Relaxed structures from a DFT study of interstitial H at the I1 stacking fault on (0001) in ZnO (P63mc)

They can include metastable forms and reference structures, such as a clean host or a free molecule. Learned potentials proposed many of the starting structures, and made any amorphous part.

A guest at one site (HO108Zn108, charge +1), relaxed in r2SCAN:
217
Lattice="9.7068 -5.6042 0 0 11.2085 0 -1.6178 0.934 23.4646" pbc="T T T"
Zn 8.093 -2.803 0.001
Zn 0 0.001 0.011
Zn 3.233 -0.001 -0.001
Zn 1.615 2.801 0
Zn 8.09 2.807 0
Zn 6.475 5.603 0.001
Zn 1.618 8.411 -0.001
O 4.854 -2.802 1.961
O 8.097 -2.804 1.983
O 0 0.001 1.995
O 3.23 -0.004 1.982
O 6.472 0.001 1.963
O 1.611 2.8 1.982
O 4.853 2.803 1.962
O 8.088 2.811 1.982
O 0 5.605 1.962
O 3.236 5.605 1.963
O 6.478 5.6 1.983
O 1.619 8.415 1.982
Zn 6.468 -3.733 2.577
Zn 1.615 -0.932 2.616
Zn 4.857 -0.936 2.579
Zn 8.09 -0.928 2.58
Zn 0.001 1.865 2.617
Zn 3.239 1.87 2.577
Zn 6.467 1.867 2.579
Zn 1.618 4.676 2.579
Zn 4.85 4.668 2.58
Zn 8.093 4.673 2.617
Zn 0.001 7.469 2.577
Zn 3.241 7.471 2.579
O 6.463 -3.73 4.559
O 1.61 -0.929 4.616
O 4.861 -0.938 4.561
O 8.09 -0.925 4.561
O 0.001 1.86 4.616
O 3.245 1.874 4.559
O 6.465 1.865 4.561
O 1.618 4.679 4.561
O 4.847 4.667 4.561
O 8.098 4.676 4.616
O 0.001 7.463 4.559
O 3.243 7.47 4.561
Zn 4.849 -2.799 5.189
Zn 8.07 -2.788 5.162
Zn 0.001 0.001 5.242
Zn 3.258 0.011 5.162
Zn 6.472 0.001 5.184
Zn 1.638 2.816 5.162
Zn 4.859 2.805 5.189
Zn 8.088 2.779 5.162
Zn 0.001 5.6 5.189
Zn 3.236 5.605 5.184
Zn 6.45 5.615 5.162
Zn 1.62 8.383 5.162
O 8.054 -2.779 7.149
O 3.273 0.02 7.149
O 1.653 2.825 7.149
O 8.087 2.761 7.149
O 6.434 5.624 7.149
O 1.62 8.365 7.149
O 4.844 -2.796 7.171
O 6.472 0.001 7.166
O 4.864 2.809 7.171
O 0 5.593 7.171
O 3.236 5.605 7.166
O 0 0.001 7.31
Zn 1.727 -0.996 7.691
Zn 0 1.994 7.69
Zn 7.981 4.608 7.69
Zn 6.457 -3.727 7.797
Zn 4.872 -0.936 7.802
Zn 8.082 -0.916 7.802
Zn 3.251 1.877 7.797
Zn 6.46 1.854 7.802
Zn 1.625 4.688 7.802
Zn 4.836 4.668 7.802
Zn 0 7.456 7.797
Zn 3.247 7.458 7.802
Zn 0 0.001 9.567
O 1.65 -0.952 9.724
O 0.001 1.906 9.723
O 8.057 4.652 9.723
O 6.475 -3.737 9.775
O 4.854 -0.934 9.78
O 8.091 -0.933 9.78
O 3.233 1.867 9.775
O 6.471 1.87 9.78
O 1.617 4.671 9.78
O 4.854 4.67 9.78
O 0.001 7.477 9.775
O 3.237 7.474 9.78
Zn 4.854 -2.802 10.412
Zn 8.081 -2.797 10.409
Zn 3.243 0.006 10.41
Zn 6.472 0.001 10.41
Zn 1.627 2.807 10.409
Zn 4.853 2.802 10.412
Zn 8.09 2.794 10.409
Zn 0.001 5.606 10.412
Zn 3.236 5.605 10.41
Zn 6.464 5.61 10.409
Zn 1.617 8.398 10.41
H 0.003 0 11.652
O 4.858 -2.804 12.394
O 8.094 -2.8 12.389
O 3.235 -0.004 12.39
O 6.472 0.001 12.39
O 1.614 2.804 12.39
O 4.85 2.8 12.394
O 8.086 2.806 12.39
O 0.001 5.609 12.394
O 3.236 5.605 12.39
O 6.473 5.601 12.389
O 1.621 8.41 12.39
O 0.001 0 12.617
Zn 3.244 -1.872 13.04
Zn 6.467 -1.858 13.033
Zn 4.864 0.934 13.034
Zn 8.084 0.926 13.033
Zn 0.001 3.746 13.039
Zn 3.241 3.746 13.033
Zn 6.464 3.732 13.039
Zn 1.624 6.53 13.034
Zn 4.844 6.538 13.033
Zn 7.98 -4.607 13.11
Zn 1.728 0.998 13.112
Zn 0.001 9.214 13.112
O 8.084 -4.667 15.048
O 3.237 -1.868 15.009
O 6.475 -1.868 15.003
O 1.624 0.938 15.049
O 4.851 0.932 15.004
O 8.089 0.938 15.004
O 0.001 3.738 15.008
O 3.233 3.736 15.004
O 6.471 3.736 15.008
O 1.619 6.542 15.004
O 4.856 6.536 15.003
O 0 9.335 15.049
Zn 4.858 -2.804 15.646
Zn 6.472 0 15.647
Zn 4.85 2.8 15.647
Zn 0 5.61 15.647
Zn 3.236 5.605 15.647
Zn 8.091 -2.786 15.67
Zn 0 0.001 15.674
Zn 3.249 -0.009 15.671
Zn 1.617 2.819 15.67
Zn 8.075 2.795 15.67
Zn 6.458 5.596 15.669
Zn 1.633 8.4 15.671
O 4.855 -2.802 17.616
O 8.09 -2.799 17.632
O 0 0.001 17.637
O 3.239 -0.001 17.634
O 6.472 0 17.617
O 1.618 2.806 17.633
O 4.854 2.803 17.617
O 8.087 2.801 17.633
O 0 5.605 17.617
O 3.237 5.605 17.617
O 6.469 5.603 17.632
O 1.621 8.406 17.634
Zn 8.087 -4.668 18.266
Zn 3.241 -1.87 18.267
Zn 6.468 -1.866 18.26
Zn 1.62 0.936 18.265
Zn 4.858 0.937 18.259
Zn 8.089 0.93 18.261
Zn 0 3.741 18.266
Zn 3.24 3.739 18.261
Zn 6.468 3.735 18.266
Zn 1.619 6.534 18.259
Zn 4.851 6.541 18.26
Zn 0 9.339 18.265
O 8.089 -4.669 20.236
O 3.239 -1.869 20.237
O 6.472 -1.869 20.231
O 1.617 0.935 20.236
O 4.855 0.935 20.231
O 8.089 0.935 20.233
O -0.001 3.737 20.236
O 3.236 3.737 20.233
O 6.471 3.738 20.236
O 1.618 6.537 20.231
O 4.855 6.54 20.231
O -0.001 9.342 20.236
Zn 4.857 -2.803 20.866
Zn 8.089 -2.802 20.866
Zn -0.001 0.002 20.866
Zn 3.236 0.002 20.858
Zn 6.472 -0.001 20.859
Zn 1.617 2.803 20.863
Zn 4.854 2.803 20.861
Zn 8.089 2.804 20.863
Zn 0.001 5.604 20.861
Zn 3.238 5.606 20.859
Zn 6.472 5.606 20.866
Zn 1.617 8.407 20.858
O 4.858 -2.803 22.842
O 8.089 -2.805 22.842
O -0.003 0.003 22.842
O 3.233 0.003 22.834
O 6.471 -0.004 22.835
O 1.616 2.802 22.84
O 4.858 2.805 22.836
O 8.089 2.806 22.84
O 0.001 5.601 22.836
O 3.24 5.608 22.835
O 6.475 5.607 22.842
O 1.615 8.409 22.834
Zn 3.235 -1.867 23.447
Zn 4.854 0.935 23.45
Zn 3.237 3.738 23.448
Zn -1.617 6.538 23.448
Zn 1.619 6.539 23.45

A guest at one site (HO108Zn108, charge +1), relaxed in r2SCAN:
217
Lattice="9.7068 -5.6042 0 0 11.2085 0 -1.6178 0.934 23.4646" pbc="T T T"
Zn 8.091 -2.8 0.003
Zn 0 0.003 0.005
Zn 3.236 0.003 0.002
Zn 6.473 0.002 -0.002
Zn 1.617 2.804 0.001
Zn 8.09 2.806 0.002
Zn 0.001 5.606 0
Zn 3.235 5.606 -0.001
Zn 6.473 5.606 0.003
Zn 1.618 8.41 0.003
O 8.092 -2.805 1.979
O 3.234 -0.003 1.98
O 6.473 -0.003 1.974
O 1.615 2.799 1.978
O 4.853 2.799 1.974
O 8.089 2.803 1.98
O 0.001 5.601 1.976
O 3.235 5.601 1.975
O 6.474 5.601 1.98
O 1.619 8.407 1.98
O 4.855 8.403 1.974
O 0 11.207 1.983
Zn 6.473 -3.737 2.596
Zn 4.855 -0.937 2.593
Zn 8.09 -0.937 2.599
Zn 0.001 1.865 2.607
Zn 3.235 1.867 2.596
Zn 6.47 1.865 2.594
Zn 1.618 4.667 2.599
Zn 4.853 4.667 2.593
Zn 8.091 4.669 2.607
Zn 0 7.469 2.593
Zn 3.238 7.469 2.594
Zn 1.617 10.273 2.606
O 4.856 -0.942 4.573
O 8.09 -0.942 4.58
O 0.001 1.858 4.592
O 3.235 1.865 4.577
O 6.469 1.859 4.574
O 1.618 4.662 4.58
O 4.852 4.662 4.574
O 8.092 4.665 4.592
O 0.001 7.462 4.574
O 3.239 7.463 4.575
O 6.473 7.469 4.577
O 1.616 10.269 4.592
Zn 8.088 -2.808 5.199
Zn 3.244 -0.003 5.183
Zn 6.472 -0.008 5.192
Zn 1.62 2.797 5.199
Zn 4.854 2.796 5.192
Zn 8.088 2.787 5.184
Zn 0.001 5.596 5.194
Zn 3.236 5.596 5.192
Zn 6.464 5.601 5.184
Zn 1.62 8.391 5.184
Zn 4.854 8.401 5.192
Zn 0.001 11.203 5.214
O 8.089 -2.812 7.187
O 3.251 -0.004 7.169
O 6.473 -0.013 7.176
O 1.619 2.792 7.187
O 4.854 2.793 7.176
O 8.087 2.777 7.171
O 0 5.592 7.179
O 3.234 5.591 7.176
O 6.457 5.6 7.169
O 1.621 8.381 7.171
O 4.853 8.397 7.176
O 0 11.195 7.217
Zn 8.057 4.643 7.746
Zn 1.65 10.248 7.746
Zn 4.86 -0.947 7.793
Zn 8.09 -0.94 7.793
Zn 0 1.876 7.794
Zn 3.241 1.859 7.793
Zn 6.465 1.851 7.79
Zn 1.618 4.664 7.793
Zn 4.848 4.657 7.793
Zn 0 7.458 7.79
Zn 3.243 7.456 7.79
Zn 6.467 7.464 7.793
O 4.858 -0.95 9.778
O 8.094 -0.942 9.78
O 0 1.842 9.811
O 3.234 1.855 9.779
O 6.46 1.851 9.776
O 8.049 4.635 9.751
O 1.614 4.662 9.78
O 4.849 4.654 9.778
O 0.001 7.468 9.78
O 3.248 7.455 9.776
O 6.473 7.459 9.779
O 1.658 10.239 9.75
Zn 0.001 11.112 10.131
Zn 8.072 -2.799 10.394
Zn 3.252 -0.007 10.398
Zn 6.471 -0.015 10.395
Zn 1.636 2.805 10.394
Zn 4.851 2.791 10.403
Zn 8.074 2.771 10.382
Zn 0 5.597 10.403
Zn 3.237 5.589 10.395
Zn 6.455 5.597 10.398
Zn 1.633 8.375 10.382
Zn 4.857 8.395 10.403
H 0.001 1.183 11.853
O 0 0.305 12.286
O 4.864 -2.803 12.391
O 8.097 -2.802 12.393
O 3.267 -0.009 12.386
O 6.483 0.006 12.383
O 1.611 2.802 12.393
O 4.843 2.801 12.391
O 8.081 2.829 12.377
O 0 5.622 12.391
O 3.225 5.61 12.383
O 6.44 5.595 12.386
O 1.626 8.434 12.377
Zn 3.262 -1.869 13.037
Zn 6.472 -1.852 13.026
Zn 4.884 0.94 13.031
Zn 8.083 0.933 13.024
Zn 6.446 3.735 13.036
Zn 0 3.761 13.041
Zn 3.235 3.752 13.026
Zn 1.624 6.538 13.024
Zn 4.824 6.544 13.031
Zn 1.794 0.987 13.128
Zn 7.914 6.592 13.127
Zn 0 9.162 13.075
O 8.075 -4.656 15.047
O 3.238 -1.854 15.004
O 6.475 -1.852 14.998
O 1.633 0.948 15.047
O 4.856 0.946 15.002
O 8.094 0.963 14.994
O 0 3.753 15.008
O 3.232 3.752 14.999
O 6.469 3.751 15.004
O 1.614 6.568 14.994
O 4.851 6.55 15.002
O 0 9.382 14.981
Zn 4.86 -2.79 15.646
Zn 6.479 0.017 15.644
Zn 4.847 2.814 15.647
Zn 0 5.626 15.644
Zn 3.228 5.622 15.644
Zn 8.089 -2.769 15.668
Zn 0 0.031 15.665
Zn 3.262 0.001 15.678
Zn 1.618 2.836 15.668
Zn 8.08 2.823 15.657
Zn 6.445 5.605 15.678
Zn 1.627 8.427 15.657
O 4.854 -2.79 17.614
O 8.09 -2.788 17.628
O 0 0.013 17.623
O 3.24 0.009 17.635
O 6.475 0.014 17.611
O 1.618 2.817 17.628
O 4.854 2.814 17.614
O 8.093 2.818 17.615
O 0 5.618 17.611
O 3.233 5.618 17.612
O 6.468 5.614 17.635
O 1.614 8.423 17.615
Zn 8.087 -4.657 18.265
Zn 3.238 -1.862 18.266
Zn 6.468 -1.853 18.261
Zn 1.62 0.948 18.265
Zn 4.861 0.948 18.263
Zn 8.091 0.947 18.257
Zn 6.47 3.743 18.266
Zn 0 3.754 18.265
Zn 3.24 3.752 18.261
Zn 1.616 6.551 18.257
Zn 4.847 6.553 18.263
Zn 0 9.355 18.269
O 8.089 -4.663 20.232
O 3.236 -1.863 20.232
O 6.471 -1.86 20.228
O 1.618 0.941 20.232
O 4.856 0.942 20.23
O 8.09 0.943 20.225
O 0 3.745 20.232
O 3.237 3.745 20.229
O 6.472 3.742 20.232
O 1.618 6.547 20.225
O 4.853 6.546 20.23
O 0 9.349 20.234
Zn 4.856 -2.795 20.867
Zn 8.089 -2.794 20.865
Zn 0 0.009 20.869
Zn 3.237 0.007 20.863
Zn 6.474 0.008 20.864
Zn 1.618 2.811 20.864
Zn 4.853 2.81 20.866
Zn 8.089 2.809 20.868
Zn 0 5.613 20.864
Zn 3.235 5.613 20.865
Zn 6.471 5.612 20.865
Zn 1.618 8.413 20.867
O 4.855 -2.8 22.839
O 8.089 -2.8 22.837
O 0 0.004 22.841
O 3.236 0.003 22.836
O 6.473 0.002 22.836
O 1.618 2.805 22.837
O 4.855 2.805 22.838
O 8.09 2.805 22.84
O 0 5.607 22.836
O 3.237 5.608 22.837
O 6.472 5.608 22.838
O 1.617 8.409 22.838
Zn 3.237 -1.865 23.462
Zn 3.236 3.739 23.462

A guest at one site (HO108Zn108, charge +1), relaxed in r2SCAN:
217
Lattice="9.7068 -5.6042 0 0 11.2085 0 -1.6178 0.934 23.4646" pbc="T T T"
Zn 0.002 -0.001 -0.001
Zn 3.235 -0.001 -0.001
Zn 1.618 8.406 0
O 8.089 -2.805 1.972
O 3.234 -0.004 1.982
O 6.473 -0.003 1.971
O 1.618 2.8 1.973
O 4.854 2.799 1.972
O 8.088 2.798 1.972
O 0.001 5.598 1.973
O 3.236 5.599 1.973
O 6.471 5.601 1.972
O 1.618 8.403 1.984
O 4.855 8.402 1.971
O 0.002 11.204 1.983
Zn 4.858 -0.939 2.585
Zn 8.089 -0.938 2.588
Zn 0.001 1.869 2.587
Zn 3.236 1.869 2.587
Zn 6.471 1.864 2.588
Zn 1.618 4.666 2.592
Zn 4.854 4.666 2.588
Zn 8.086 4.665 2.585
Zn -0.004 7.465 2.585
Zn 3.241 7.465 2.585
Zn 6.473 7.468 2.588
Zn 1.618 10.27 2.601
O 4.86 -0.943 4.57
O 8.089 -0.94 4.572
O 0.001 1.869 4.573
O 3.236 1.869 4.573
O 6.47 1.861 4.572
O 1.618 4.663 4.577
O 4.855 4.664 4.573
O 8.083 4.662 4.57
O -0.008 7.46 4.572
O 3.244 7.46 4.572
O 6.473 7.466 4.572
O 1.618 10.264 4.598
Zn 8.086 -2.806 5.184
Zn 3.253 0.003 5.164
Zn 6.475 -0.004 5.186
Zn 1.618 2.797 5.193
Zn 4.857 2.798 5.185
Zn 8.085 2.796 5.185
Zn -0.001 5.592 5.187
Zn 3.238 5.592 5.187
Zn 6.469 5.6 5.186
Zn 1.618 8.375 5.156
Zn 4.859 8.4 5.185
Zn -0.016 11.212 5.164
O 8.085 -2.808 7.172
O 3.244 -0.004 7.163
O 6.473 -0.004 7.172
O 1.618 2.787 7.184
O 4.858 2.796 7.172
O 8.088 2.798 7.174
O 0 5.59 7.175
O 3.236 5.59 7.175
O 6.47 5.6 7.172
O 1.618 8.359 7.166
O 4.855 8.402 7.174
O -0.008 11.204 7.163
Zn 1.618 10.225 7.59
Zn 4.861 -0.94 7.784
Zn 8.086 -0.942 7.785
Zn -0.013 1.869 7.782
Zn 3.249 1.869 7.782
Zn 6.472 1.86 7.791
Zn 1.618 4.659 7.79
Zn 4.857 4.662 7.785
Zn 8.082 4.664 7.784
Zn -0.018 7.452 7.777
Zn 3.254 7.452 7.777
Zn 6.471 7.465 7.791
H 1.619 0.32 9.4
O 1.618 -0.614 9.685
O 6.485 -3.745 9.776
O 4.896 -0.955 9.772
O 8.104 -0.938 9.77
O 3.222 1.85 9.78
O 0.014 1.85 9.78
O 6.458 1.859 9.776
O 8.047 4.65 9.772
O 1.618 4.683 9.776
O 4.839 4.666 9.77
O -0.007 7.494 9.77
O 3.243 7.494 9.77
Zn 4.883 -2.814 10.423
Zn 8.093 -2.797 10.41
Zn 6.509 0 10.418
Zn 1.618 2.826 10.426
Zn 4.85 2.807 10.41
Zn 8.06 2.79 10.423
Zn -0.005 5.595 10.411
Zn 3.241 5.595 10.411
Zn 6.434 5.604 10.418
Zn 3.44 0.04 10.526
Zn 1.618 8.2 10.485
Zn -0.204 11.248 10.526
O 4.854 -2.796 12.395
O 8.092 -2.793 12.388
O -0.012 0.01 12.442
O 3.247 0.009 12.443
O 6.471 0.008 12.394
O 1.618 2.814 12.396
O 4.85 2.811 12.389
O 8.088 2.809 12.395
O 0.005 5.624 12.387
O 3.231 5.624 12.387
O 6.471 5.612 12.394
O 1.618 8.439 12.388
Zn 6.475 -1.859 13.04
Zn 8.089 0.94 13.044
Zn 6.467 3.745 13.04
Zn -0.001 3.752 13.038
Zn 3.237 3.751 13.038
Zn 4.853 6.544 13.044
Zn 8.062 -4.643 13.072
Zn 3.252 -1.867 13.065
Zn 1.618 0.955 13.052
Zn 4.88 0.961 13.073
Zn 1.618 6.54 13.059
Zn -0.017 9.342 13.065
O 8.085 -4.66 15.028
O 3.235 -1.864 15.022
O 6.471 -1.861 15.007
O 1.618 0.942 15.016
O 4.857 0.945 15.028
O 8.09 0.941 15.009
O 0 3.747 15.005
O 3.235 3.747 15.005
O 6.471 3.744 15.007
O 4.853 6.545 15.009
O 1.618 6.551 15.012
O 0 9.345 15.021
Zn 4.859 -2.797 15.658
Zn 8.091 -2.787 15.658
Zn 0 0.009 15.658
Zn 3.235 0.009 15.658
Zn 6.476 0.004 15.659
Zn 1.618 2.813 15.652
Zn 4.851 2.817 15.659
Zn 8.084 2.807 15.658
Zn -0.001 5.612 15.655
Zn 3.236 5.612 15.655
Zn 6.466 5.608 15.659
Zn 1.618 8.415 15.668
O 4.854 -2.797 17.625
O 8.09 -2.795 17.625
O 0 0.005 17.625
O 3.235 0.005 17.625
O 6.473 0.004 17.626
O 1.618 2.808 17.62
O 4.853 2.81 17.625
O 8.088 2.807 17.624
O 0.001 5.61 17.622
O 3.235 5.61 17.622
O 6.47 5.609 17.626
O 1.618 8.412 17.631
Zn 8.089 -4.664 18.259
Zn 3.237 -1.862 18.262
Zn 6.472 -1.863 18.262
Zn 1.618 0.941 18.259
Zn 4.854 0.94 18.258
Zn 8.09 0.939 18.261
Zn 0.002 3.742 18.26
Zn 3.234 3.742 18.26
Zn 6.472 3.741 18.263
Zn 1.618 6.542 18.262
Zn 4.853 6.543 18.261
Zn -0.002 9.347 18.263
O 8.09 -4.668 20.231
O 3.236 -1.866 20.234
O 6.472 -1.866 20.233
O 1.617 0.936 20.231
O 4.853 0.936 20.23
O 8.09 0.937 20.232
O 0.001 3.738 20.232
O 3.235 3.738 20.231
O 6.472 3.738 20.234
O 1.618 6.541 20.233
O 4.854 6.54 20.232
O 0 9.343 20.234
Zn 4.854 -2.8 20.86
Zn 8.09 -2.801 20.861
Zn 0 0.003 20.863
Zn 3.235 0.003 20.861
Zn 6.471 0.003 20.859
Zn 1.618 2.804 20.862
Zn 4.853 2.804 20.858
Zn 8.09 2.804 20.863
Zn 0 5.606 20.86
Zn 3.236 5.606 20.86
Zn 6.473 5.607 20.861
Zn 1.617 8.409 20.862
O 4.854 -2.803 22.835
O 8.09 -2.804 22.838
O 0.001 -0.001 22.84
O 3.235 0.001 22.837
O 6.472 -0.001 22.835
O 1.618 2.8 22.838
O 4.854 2.802 22.834
O 8.091 2.802 22.84
O 0.001 5.603 22.836
O 3.236 5.603 22.836
O 6.473 5.605 22.838
O 1.617 8.406 22.839
Zn 3.236 -1.869 23.455
Zn 6.472 -1.868 23.456
Zn 4.854 0.934 23.455
Zn 0.001 3.736 23.457
Zn 3.236 3.735 23.457
Zn 6.471 3.735 23.455
Zn -1.617 6.536 23.457
Zn 1.618 6.537 23.457
Zn 4.853 6.538 23.456

A guest at one site (HO108Zn108, charge +1), relaxed in r2SCAN:
217
Lattice="9.7068 -5.6042 0 0 11.2085 0 -1.6178 0.934 23.4646" pbc="T T T"
Zn 6.475 -0.002 0.003
Zn 3.236 5.609 0.003
Zn 9.703 5.602 0.003
Zn 3.236 -0.125 0.077
Zn 1.51 2.865 0.076
Zn 4.962 2.865 0.077
O 4.854 -2.799 1.967
O 8.091 -2.804 1.967
O 0.001 0 1.972
O 3.236 -0.005 2.014
O 6.471 0 1.972
O 1.613 2.805 2.013
O 4.859 2.805 2.014
O 8.087 2.8 1.967
O 0.003 5.603 1.967
O 3.236 5.604 1.972
O 6.469 5.603 1.967
O 1.617 8.409 1.967
Zn 6.472 -3.736 2.61
Zn 4.868 -0.942 2.634
Zn 8.092 -0.936 2.61
Zn -0.013 1.86 2.634
Zn 3.235 1.869 2.64
Zn 6.485 1.86 2.635
Zn 1.618 4.686 2.634
Zn 4.853 4.687 2.634
Zn 8.086 4.669 2.61
Zn 0 7.472 2.61
Zn 3.236 7.476 2.61
Zn 1.603 10.267 2.634
O 6.472 -3.736 4.58
O 4.856 -0.935 4.598
O 8.089 -0.934 4.58
O -0.002 1.867 4.596
O 3.235 1.869 4.602
O 6.474 1.867 4.598
O 1.618 4.673 4.596
O 4.854 4.674 4.598
O 8.089 4.671 4.58
O 0 7.472 4.58
O 3.236 7.472 4.58
O 1.615 10.273 4.598
Zn 8.086 -2.8 5.224
Zn 3.235 -0.002 5.229
Zn 6.476 -0.002 5.23
Zn 1.615 2.804 5.231
Zn 4.855 2.804 5.229
Zn 8.094 2.805 5.223
Zn -0.003 5.606 5.224
Zn 3.235 5.608 5.229
Zn 6.476 5.607 5.224
Zn 1.618 8.401 5.224
Zn 4.854 8.401 5.223
Zn -0.004 11.208 5.229
O 8.09 -2.802 7.195
O 0 0.002 7.199
O 3.235 0.002 7.199
O 6.473 -0.001 7.2
O 1.617 2.803 7.202
O 4.852 2.802 7.2
O 8.091 2.803 7.195
O 0.001 5.603 7.195
O 3.234 5.604 7.199
O 6.472 5.605 7.195
O 1.618 8.405 7.195
O 4.854 8.405 7.195
Zn 6.473 -3.735 7.824
Zn 1.617 -0.934 7.824
Zn 4.852 -0.934 7.823
Zn 8.091 -0.935 7.826
Zn 0 1.869 7.832
Zn 3.234 1.869 7.832
Zn 6.471 1.87 7.823
Zn 1.617 4.67 7.832
Zn 4.853 4.671 7.824
Zn 8.09 4.671 7.825
Zn 0 7.47 7.824
Zn 3.236 7.471 7.825
O 6.476 -3.732 9.799
O 1.618 -0.934 9.799
O 4.848 -0.932 9.798
O 8.09 -0.934 9.801
O 0.002 1.87 9.808
O 3.233 1.87 9.809
O 6.467 1.872 9.798
O 1.618 4.668 9.808
O 4.854 4.671 9.799
O 8.095 4.672 9.8
O -0.001 7.466 9.799
O 3.237 7.467 9.8
Zn 4.854 -2.802 10.415
Zn 8.092 -2.799 10.431
Zn 0.004 0.001 10.429
Zn 3.232 0.001 10.429
Zn 6.469 0.002 10.412
Zn 1.618 2.802 10.442
Zn 4.851 2.806 10.429
Zn 8.089 2.802 10.415
Zn -0.001 5.601 10.431
Zn 3.237 5.6 10.43
Zn 6.473 5.606 10.413
Zn 1.618 8.404 10.413
O 4.854 -2.802 12.399
O 8.095 -2.796 12.418
O 0.008 0.003 12.417
O 3.228 0.003 12.417
O 6.47 0.001 12.396
O 1.618 2.802 12.431
O 4.847 2.808 12.417
O 8.089 2.802 12.399
O -0.002 5.597 12.418
O 3.237 5.597 12.417
O 6.473 5.605 12.397
O 1.618 8.405 12.397
Zn 6.467 -1.864 13.016
Zn 4.856 0.933 13.013
Zn 8.084 0.936 13.015
Zn 6.475 3.74 13.015
Zn 1.618 6.541 13.014
Zn 4.858 6.54 13.015
Zn 8.087 6.537 13.014
Zn 0.001 9.336 13.016
Zn 3.235 9.336 13.015
Zn 1.618 0.938 13.053
Zn 0.003 3.735 13.054
Zn 3.233 3.735 13.053
O 6.464 -1.863 14.997
O 4.861 0.929 14.995
O 8.082 0.938 14.997
O 6.478 3.741 14.997
O 1.618 6.548 14.996
O 4.86 6.542 14.997
O 8.081 6.534 14.996
O 0 9.333 14.997
O 3.235 9.333 14.997
O 1.618 0.943 15.052
O 0.008 3.732 15.053
O 3.227 3.732 15.052
Zn 4.853 -2.802 15.62
Zn 8.067 -2.812 15.599
Zn 3.255 -0.013 15.598
Zn 6.475 -0.002 15.625
Zn 4.875 2.792 15.598
Zn 8.089 2.802 15.62
Zn -0.002 5.628 15.599
Zn 3.237 5.628 15.599
Zn 6.467 5.602 15.625
Zn 1.618 8.412 15.625
Zn -0.02 11.195 15.599
Zn 1.618 2.802 15.678
O 4.853 -2.802 17.602
O 8.052 -2.821 17.586
O 3.27 -0.022 17.586
O 6.481 -0.005 17.608
O 4.89 2.783 17.586
O 8.089 2.803 17.602
O -0.002 5.646 17.586
O 3.238 5.646 17.586
O 6.461 5.599 17.608
O 1.618 8.418 17.608
O -0.035 11.186 17.586
O 1.618 2.802 17.745
Zn 1.618 0.81 18.127
Zn -0.108 3.799 18.127
Zn 3.344 3.799 18.127
Zn 6.453 -1.865 18.238
Zn 4.868 0.926 18.234
Zn 8.078 0.949 18.238
Zn 6.489 3.739 18.238
Zn 8.075 6.53 18.234
Zn 1.618 6.555 18.234
Zn 4.865 6.553 18.238
Zn -0.007 9.324 18.238
Zn 3.243 9.324 18.238
Zn 1.617 2.802 20.004
O 8.093 -4.668 20.212
O 3.235 -1.868 20.216
O 6.471 -1.867 20.216
O 1.618 0.898 20.161
O 4.85 0.937 20.212
O 8.088 0.934 20.216
O 6.471 3.738 20.216
O -0.031 3.755 20.161
O 3.267 3.754 20.161
O 1.618 6.534 20.212
O 4.854 6.538 20.216
O 0.001 9.34 20.216
Zn 4.853 -2.802 20.844
Zn 8.082 -2.806 20.844
Zn 3.243 -0.004 20.844
Zn 6.47 0.001 20.846
Zn 4.861 2.798 20.844
Zn 8.089 2.802 20.844
Zn 0 5.613 20.844
Zn 3.236 5.613 20.844
Zn 6.472 5.605 20.847
Zn 1.618 8.406 20.847
Zn -0.007 11.205 20.844
H 1.62 2.802 22.083
O 4.853 -2.802 22.819
O 8.09 -2.803 22.819
O 0 0.001 22.819
O 3.236 0.001 22.82
O 6.471 0.001 22.823
O 4.853 2.802 22.82
O 8.089 2.803 22.819
O 0.001 5.604 22.819
O 3.235 5.604 22.82
O 6.472 5.605 22.823
O 1.618 8.406 22.823
O 1.619 2.802 23.047
Zn 6.46 -1.866 23.461
Zn 8.082 0.943 23.461
Zn 6.483 3.738 23.461
Zn 4.861 6.547 23.461
Zn -0.004 9.33 23.461
Zn 3.24 9.33 23.461
